Relaxed structures: Y4Ge7

One point defect at a time was put into Y4Ge7: Ge vacancy (site 1 of 4); Ge vacancy (site 3 of 4); Ge vacancy (site 4 of 4). The perfect cell has 44 atoms. Its lattice was held, and the atoms relaxed.

Y4Ge7 (P21), relaxed in r2SCAN:
{"group": "P2_1", "cell": {"a": 5.864, "b": 11.774, "c": 7.406, "beta": 113.32}, "sites": [["Ge", "2a", 0.0312, 0.6625, 0.7009], ["Ge", "2a", 0.0614, 0.753, 0.1176], ["Ge", "2a", 0.0732, 0.1293, 0.6603], ["Ge", "2a", 0.2961, 0.3292, 0.2818], ["Ge", "2a", 0.4019, 0.5099, 0.8243], ["Ge", "2a", 0.4197, 0.8714, 0.352], ["Ge", "2a", 0.4339, 0.9875, 0.8176], ["Y", "2a", 0.0044, 0.8827, 0.4894], ["Y", "2a", 0.011, 0.0027, 0.0011], ["Y", "2a", 0.4858, 0.6213, 0.4924], ["Y", "2a", 0.4963, 0.2505, 0.9911]]}

Y4Ge7 (P21), relaxed in PBEsol:
{"group": "P2_1", "cell": {"a": 5.786, "b": 11.618, "c": 7.35, "beta": 113.18}, "sites": [["Ge", "2a", 0.0159, 0.1709, 0.7223], ["Ge", "2a", 0.0537, 0.2466, 0.1117], ["Ge", "2a", 0.0665, 0.6284, 0.6456], ["Ge", "2a", 0.3279, 0.8379, 0.295], ["Ge", "2a", 0.3802, 0.0129, 0.8156], ["Ge", "2a", 0.4145, 0.3706, 0.341], ["Ge", "2a", 0.425, 0.4899, 0.8241], ["Y", "2a", 0.0084, 0.3782, 0.493], ["Y", "2a", 0.0142, 0.4971, 0.9994], ["Y", "2a", 0.4848, 0.1181, 0.4894], ["Y", "2a", 0.493, 0.7493, 0.9887]]}

A neutral Ge vacancy (site 1 of 4) in Y4Ge7 (P21), 44-atom cell, relaxed in r2SCAN:
43
Lattice="-2.9321 6.8004 0 8.7963 6.8004 0 -5.8642 0 -11.774" pbc="T T T"
Y 2.896 6.846 -11.726
Ge -5.759 5.546 -11.646
Ge 0.186 5.496 -11.527
Y -1.504 3.303 -10.385
Y 1.43 10.196 -10.369
Ge -4.534 2.377 -10.242
Ge -1.504 9.362 -10.22
Ge -3.934 4.893 -9.744
Ge 2.712 5.574 -8.987
Y -0.048 6.881 -8.853
Ge -2.947 7.658 -8.932
Y -6.045 6.835 -8.815
Ge 2.65 8.098 -8.57
Ge -1.897 4.774 -7.821
Ge -1.485 2.295 -7.449
Ge 1.325 11.009 -7.433
Y -4.486 3.397 -7.277
Y -1.592 10.227 -7.305
Ge -0.179 5.639 -5.966
Ge 0.061 8.087 -6.006
Ge 2.817 12.46 -5.995
Y 2.842 6.733 -5.949
Y -3.025 6.812 -5.933
Ge -3.073 1.289 -5.725
Y -1.563 3.479 -4.444
Ge 1.448 4.534 -4.363
Y 1.309 10.292 -4.424
Ge 4.366 11.233 -4.356
Ge -1.809 8.864 -4.159
Ge 3.767 8.747 -3.968
Ge -3.037 6.101 -2.992
Y -0.078 6.759 -2.965
Ge 2.894 6.019 -2.927
Y 5.786 6.765 -2.935
Ge 1.825 8.797 -1.907
Ge -1.187 2.051 -1.835
Y 1.445 3.432 -1.452
Ge -1.642 4.548 -1.497
Y 4.383 10.235 -1.455
Ge 4.325 4.472 -1.443
Ge -0.024 7.973 -0.105
Ge 5.808 7.965 -0.084
Y 2.945 6.797 -0.012

A neutral Ge vacancy (site 1 of 4) in Y4Ge7 (P21), 44-atom cell, relaxed in PBEsol:
43
Lattice="-2.8928 6.7571 0 8.6784 6.7571 0 -5.7856 0 -11.6183" pbc="T T T"
Y 2.885 6.792 -11.561
Ge -5.662 5.498 -11.49
Ge 0.252 5.413 -11.311
Y 1.411 10.13 -10.259
Y -1.497 3.287 -10.238
Ge -4.469 2.395 -10.119
Ge -1.494 9.369 -10.1
Ge -3.872 4.917 -9.59
Ge -0.233 12.265 -8.875
Ge -2.917 7.589 -8.814
Y -5.986 6.797 -8.692
Y -0.05 6.851 -8.738
Ge 2.604 8.057 -8.459
Ge -1.849 4.767 -7.688
Ge -1.497 2.273 -7.351
Ge 1.293 10.806 -7.341
Y -4.425 3.374 -7.183
Y -1.623 10.169 -7.215
Ge 0.092 8.102 -5.971
Ge -0.188 5.647 -5.873
Y 2.793 6.67 -5.888
Y -3.016 6.768 -5.861
Ge 2.752 12.358 -5.924
Ge -3.065 1.277 -5.63
Y -1.541 3.459 -4.399
Ge 1.423 4.489 -4.318
Y 1.295 10.237 -4.341
Ge 4.316 11.156 -4.298
Ge -1.798 8.775 -4.101
Ge 3.692 8.645 -3.905
Ge 2.842 6.032 -2.897
Ge -2.989 6.126 -2.946
Y -0.068 6.715 -2.93
Y 5.711 6.707 -2.9
Ge -1.135 1.995 -1.84
Ge 1.776 8.748 -1.843
Ge -1.597 4.505 -1.505
Y 4.343 10.16 -1.454
Y 1.448 3.411 -1.444
Ge 4.289 4.469 -1.41
Ge -0.018 7.921 -0.097
Ge 5.746 7.906 -0.078
Y 2.922 6.762 -0.013

A neutral Ge vacancy (site 3 of 4) in Y4Ge7 (P21), 44-atom cell, relaxed in r2SCAN (doubtful: the result may have an error that comes from the set-up or the analysis):
43
Lattice="-2.9321 6.8004 0 8.7963 6.8004 0 -5.8642 0 -11.774" pbc="T T T"
Ge -5.814 5.606 -11.588
Y -1.4 3.403 -10.288
Y 1.472 10.216 -10.308
Ge -4.457 2.463 -10.221
Ge -1.539 9.161 -10.227
Ge -1.213 11.633 -10.023
Ge -3.858 4.949 -9.832
Ge 2.946 7.597 -8.856
Y -5.877 6.931 -8.8
Y -0.013 6.936 -8.829
Ge -2.985 7.676 -8.791
Ge -1.915 4.898 -7.77
Ge 1.097 11.644 -7.699
Ge 1.551 9.148 -7.36
Ge -1.484 2.423 -7.307
Y -4.474 3.461 -7.319
Y -1.537 10.263 -7.316
Ge -0.067 5.723 -5.969
Y -3.036 6.899 -5.876
Ge 2.897 12.531 -5.948
Y 2.877 6.85 -5.817
Ge -0.197 8.15 -5.736
Ge -3.21 1.399 -5.617
Y -1.519 3.592 -4.475
Y 1.41 10.301 -4.459
Ge 1.511 4.518 -4.333
Ge 4.345 11.134 -4.31
Ge -2.021 8.803 -3.835
Ge 3.061 8.122 -3.078
Ge -3.008 6.037 -3.022
Y 5.82 6.814 -2.943
Y 0.089 6.86 -2.905
Ge 3.122 5.598 -2.661
Ge -1.126 2.121 -1.911
Ge -1.538 4.6 -1.539
Ge 1.516 9.487 -1.523
Y 1.463 3.499 -1.367
Y 4.433 10.269 -1.395
Ge 5.713 5.609 -0.095
Ge 0.025 8.036 -0.086
Ge 5.951 8.057 -0.056
Y 0.002 0.083 -0.023
Y 2.932 6.963 -0.039

A neutral Ge vacancy (site 3 of 4) in Y4Ge7 (P21), 44-atom cell, relaxed in PBEsol (doubtful: the result may have an error that comes from the set-up or the analysis):
43
Lattice="-2.8928 6.7571 0 8.6784 6.7571 0 -5.7856 0 -11.6183" pbc="T T T"
Ge -5.702 5.574 -11.416
Y 1.451 10.149 -10.186
Ge -4.405 2.454 -10.085
Y -1.385 3.371 -10.128
Ge -1.514 9.12 -10.104
Ge -1.184 11.592 -9.888
Ge -3.78 4.965 -9.689
Y -5.801 6.902 -8.686
Y -0.022 6.893 -8.716
Ge 2.9 7.484 -8.733
Ge -2.933 7.576 -8.684
Ge -1.863 4.859 -7.628
Ge 1.045 11.613 -7.627
Ge 1.507 9.103 -7.291
Ge -1.486 2.381 -7.197
Y -4.432 3.448 -7.242
Y -1.539 10.199 -7.231
Ge -0.07 5.689 -5.882
Ge 2.842 12.459 -5.864
Y -3.012 6.846 -5.801
Y 2.81 6.817 -5.729
Ge -0.216 8.113 -5.657
Ge -3.232 1.437 -5.482
Y -1.485 3.564 -4.406
Y 1.393 10.236 -4.427
Ge 1.487 4.453 -4.288
Ge 4.297 10.995 -4.269
Ge -2.008 8.687 -3.754
Ge -2.96 6.017 -2.982
Ge 3.036 8.101 -3.044
Y 0.111 6.811 -2.86
Y 5.746 6.758 -2.907
Ge 3.091 5.551 -2.629
Ge -1.137 2.087 -1.854
Ge -1.485 4.58 -1.519
Ge 1.509 9.558 -1.51
Y 1.443 3.477 -1.352
Y 4.426 10.196 -1.383
Ge 5.605 5.506 -0.139
Y 2.903 6.938 -0.057
Ge 0.051 8.006 -0.092
Y 0.033 0.084 -0.031
Ge 5.882 7.961 -0.04

A neutral Ge vacancy (site 4 of 4) in Y4Ge7 (P21), 44-atom cell, relaxed in r2SCAN:
43
Lattice="-2.9321 6.8004 0 8.7963 6.8004 0 -5.8642 0 -11.774" pbc="T T T"
Ge 0.429 5.438 -11.452
Ge -4.118 2.112 -10.702
Y 1.646 10.176 -10.458
Y -1.42 3.33 -10.419
Ge -4.183 4.635 -10.288
Ge -1.453 9.352 -10.34
Ge -0.466 12.118 -9.529
Ge -2.896 7.647 -9.051
Ge 3.068 7.833 -9.03
Y -5.829 6.815 -8.903
Y 0.037 6.908 -8.887
Ge -1.653 4.716 -7.744
Ge 1.359 11.465 -7.627
Y -4.362 3.364 -7.546
Y -1.479 10.214 -7.486
Ge -1.411 2.246 -7.415
Ge 1.491 9.039 -7.395
Ge 0.074 5.736 -6.054
Y -2.918 6.777 -6.043
Y 2.952 6.778 -6.046
Ge 3.108 12.462 -6.003
Ge -3.209 1.358 -5.666
Ge -0.356 8.211 -5.596
Y -1.389 3.447 -4.563
Ge 1.504 4.185 -4.571
Y 1.544 10.251 -4.534
Ge 4.501 10.911 -4.506
Ge -2.3 8.268 -3.533
Ge 3.273 8.147 -3.338
Ge 2.948 5.675 -3.136
Ge -2.901 5.78 -3.142
Y 0.156 6.719 -3.075
Y 5.959 6.731 -3.055
Ge -1.325 2.12 -1.775
Y 4.49 10.199 -1.565
Y 1.556 3.477 -1.549
Ge -1.352 4.551 -1.503
Ge 4.575 4.572 -1.534
Ge 1.405 8.924 -1.493
Y -2.845 6.813 -0.221
Y 3.057 6.783 -0.193
Ge 0.139 6.004 -0.066
Ge 5.882 7.917 -0.05

A neutral Ge vacancy (site 4 of 4) in Y4Ge7 (P21), 44-atom cell, relaxed in PBEsol:
43
Lattice="-2.8928 6.7571 0 8.6784 6.7571 0 -5.7856 0 -11.6183" pbc="T T T"
Ge 0.398 5.382 -11.332
Ge -4.053 2.089 -10.555
Y -1.397 3.295 -10.279
Y 1.646 10.106 -10.326
Ge -1.426 9.31 -10.202
Ge -4.107 4.638 -10.141
Ge -0.473 11.979 -9.434
Ge -2.846 7.525 -8.916
Ge 3.022 7.747 -8.898
Y -5.751 6.773 -8.758
Y 0.051 6.859 -8.78
Ge -1.699 4.733 -7.706
Y -4.333 3.354 -7.457
Ge 1.319 11.407 -7.529
Y -1.476 10.14 -7.385
Ge -1.407 2.239 -7.324
Ge 1.465 8.984 -7.303
Ge 0.049 5.675 -5.99
Y 2.89 6.736 -5.954
Y -2.898 6.743 -5.944
Ge 3.042 12.396 -5.894
Ge -3.202 1.391 -5.562
Ge -0.328 8.152 -5.559
Y -1.373 3.439 -4.5
Ge 1.495 4.114 -4.502
Y 1.513 10.187 -4.469
Ge 4.435 10.775 -4.453
Ge -2.244 8.26 -3.497
Ge 3.244 8.129 -3.298
Ge -2.871 5.747 -3.101
Ge 2.914 5.657 -3.082
Y 0.15 6.665 -3.058
Y 5.879 6.687 -3
Ge -1.273 2.111 -1.771
Y 1.546 3.475 -1.51
Ge -1.307 4.543 -1.476
Ge 4.526 4.498 -1.527
Y 4.462 10.135 -1.536
Ge 1.356 8.8 -1.429
Y 3.069 6.733 -0.185
Y -2.807 6.771 -0.216
Ge 0.152 6.095 -0.058
Ge 5.836 7.874 -0.049
